Relaxed structures: amorphous Ti91Te9 oxide

A learned potential made each cell by melting and quenching, and DFT then relaxed it at 0 K.

A cell of the glass, with its volume free (O66Te3Ti30), relaxed in r2SCAN+rVV10:
99
Lattice="10.4832 0 0 0 10.4832 0 0 0 10.4832" pbc="T T T"
O 9.193 0.043 0.109
O 7.309 1.606 0.198
Ti 5.441 1.945 0.209
Ti 9.159 2.052 0.287
O 3.406 2.1 0.436
O 7.996 6.735 0.447
O 10.405 5.171 0.604
Ti 1.61 8.592 0.616
O 5.421 0.075 0.665
Ti 7.363 10.127 0.678
O 3.068 4.814 0.92
O 0.871 1.495 1.043
O 5.976 5.188 1.001
O 1.726 6.935 1.402
O 2.879 9.903 1.643
O 6.627 8.635 1.661
O 5.371 2.807 1.811
O 9.37 2.969 1.787
Ti 4.634 9.341 1.851
Ti 3.398 3.227 2.046
O 4.332 7.446 1.963
O 0.575 9.379 2.165
O 7.872 0.287 2.404
Ti 3.21 6.176 2.421
Ti 7.71 7.088 2.38
O 9.267 7.795 2.426
Ti 1.471 0.512 2.461
O 8.276 5.183 2.499
Ti 10.032 4.501 2.585
O 1.573 3.957 2.726
Ti 6.292 4.46 2.739
O 4.283 4.566 3.069
O 2.778 1.864 3.19
O 5.15 10.136 3.355
O 6.285 6.116 3.572
Ti 0.117 8.239 3.699
Ti 6.958 9.985 3.691
O 0.44 1.183 3.808
O 0.11 6.244 3.814
O 6.931 3.276 4.047
O 7.412 8.24 4.097
O 3.009 6.505 4.227
Ti 1.302 2.694 4.273
O 10.144 3.754 4.291
O 1.815 8.729 4.346
O 9.687 9.289 4.859
Ti 6.316 7.209 5.21
O 4.861 8.167 5.225
O 7.395 0.408 5.261
Ti 10.392 5.383 5.438
Ti 7.254 2.393 5.548
O 1.813 4.516 5.616
Te 3.709 5.14 5.566
Ti 3.005 8.338 5.628
O 8.639 5.573 5.737
O 9.153 1.924 5.92
O 1.92 2.072 5.943
O 5.919 5.496 6.135
O 3.367 10.137 6.054
Ti 9.231 0.026 6.172
O 5.577 2.208 6.287
O 0.501 6.873 6.349
O 3.307 6.62 6.691
O 7.199 7.482 6.849
O 0.438 0.352 6.997
O 7.669 3.53 7.119
Ti 7.432 5.648 7.128
O 0.01 3.823 7.191
Ti 2.192 0.124 7.312
Ti 1.826 3.345 7.268
O 3.608 4.017 7.311
O 2.034 8.629 7.462
O 9.55 8.96 7.624
Ti 9.157 2.63 7.743
Ti 4.695 2.447 7.833
O 8.531 0.716 7.946
Te 6.193 9.725 7.883
Ti 0.189 7.507 7.991
O 4.818 8.47 8.122
O 2.847 1.79 8.163
O 9.399 6.171 8.463
O 5.186 0.705 8.605
Ti 3.346 7.421 8.574
O 6.97 5.49 9.003
O 1.637 6.411 8.952
Ti 10.098 10.242 8.979
O 10.38 1.782 9.179
O 1.61 0.026 9.331
O 5.424 3.151 9.296
O 4.294 5.991 9.276
O 1.656 3.651 9.359
O 7.091 9.246 9.451
O 8.754 3.534 9.61
O 0.261 8.513 9.791
Ti 1.826 1.792 9.944
Ti 8.819 5.409 9.976
O 3.133 8.368 10.114
Te 5.9 6.552 10.196
Ti 1.622 5.233 10.342

A cell of the glass, with its volume free (O66Te3Ti30), relaxed in r2SCAN+rVV10:
99
Lattice="10.5174 0 0 0 10.5174 0 0 0 10.5174" pbc="T T T"
O 3.429 5.083 0.033
Ti 7.619 6.755 0.148
O 9.91 7.642 0.108
O 5.307 2.948 0.186
O 10.23 0.841 0.569
Ti 3.374 6.989 0.675
O 8.751 5.324 0.833
O 3.649 8.857 0.806
Ti 1.659 0.835 0.857
O 6.507 10.431 0.905
Ti 5.222 1.348 0.967
O 2.011 2.651 0.974
O 8.181 2.363 1.066
Ti 10.516 6.288 1.33
O 1.812 6.861 1.388
O 0.744 4.57 1.713
O 7.166 7.596 1.659
O 3.491 0.784 1.766
O 9.142 9.531 1.82
O 1.439 9.764 1.856
O 4.476 6.627 2.089
Ti 8.068 4.056 2.166
Ti 9.146 0.996 2.282
O 6.375 4.47 2.35
Ti 6.899 9.187 2.616
Ti 3.344 9.505 2.602
O 5.547 1.748 2.749
O 10.2 7.255 2.741
O 3.727 3.653 2.783
O 5.111 9.261 2.928
Ti 1.825 3.976 3.091
Ti 4.817 5.168 3.116
Ti 0.211 8.99 3.131
O 7.728 0.419 3.296
O 8.97 2.602 3.345
O 8.779 5.04 3.49
O 10.411 0.416 3.583
Ti 3.994 1.923 3.611
O 1.875 2.212 3.646
O 2.756 5.571 3.793
O 2.203 8.587 3.895
O 3.295 0.245 4.323
O 7.255 8.652 4.345
O 0.661 4.377 4.538
O 5.412 5.187 4.809
O 10.2 8.54 4.848
Ti 8.207 1.33 4.936
Ti 9.352 4.116 4.934
Ti 0.967 1.285 5.093
O 4.641 2.576 5.231
Te 1.774 6.34 5.231
O 6.431 0.713 5.433
O 7.614 3.154 5.41
O 9.953 2.16 5.553
Ti 3.048 9.366 5.609
O 4.874 9.3 5.813
O 3.221 7.434 5.91
Ti 6.047 3.906 6.001
O 8.84 5.575 5.969
Ti 6.962 9.238 6.008
O 1.202 10.189 6.035
O 8.719 10.448 6.003
O 2.067 2.142 6.318
O 2.497 5.056 6.426
Ti 10.112 9.035 6.534
Te 5.058 1.085 6.747
O 6.212 7.528 6.758
O 8.427 8.261 6.931
Ti 7.785 6.436 7.112
Ti 1.718 3.627 7.198
O 0.549 7.484 7.219
O 10.472 4.113 7.325
O 6.541 5.047 7.303
O 5.783 2.645 7.482
Ti 4.522 7.67 7.454
O 3.214 9.335 7.618
O 6.374 10.397 7.716
O 4.235 6.14 8.247
O 2.502 3.435 8.823
Ti 9.604 4.548 8.849
O 8.589 6.161 8.775
O 8.218 3.344 8.941
O 10.398 9.295 8.855
Ti 0.648 7.512 9.034
O 5.108 8.491 9.145
Te 4.934 4.532 9.382
Ti 3.408 9.551 9.427
O 8.237 0.392 9.509
O 2.354 7.802 9.488
Ti 6.37 9.89 9.517
O 4.737 0.406 9.73
O 0.607 5.611 9.699
O 2.097 0.305 9.78
O 7.698 8.514 9.827
O 10.496 3.178 9.88
Ti 8.933 2.046 9.973
O 6.099 5.804 10.235
Ti 9.299 9.496 10.321
Ti 1.682 4.008 10.37
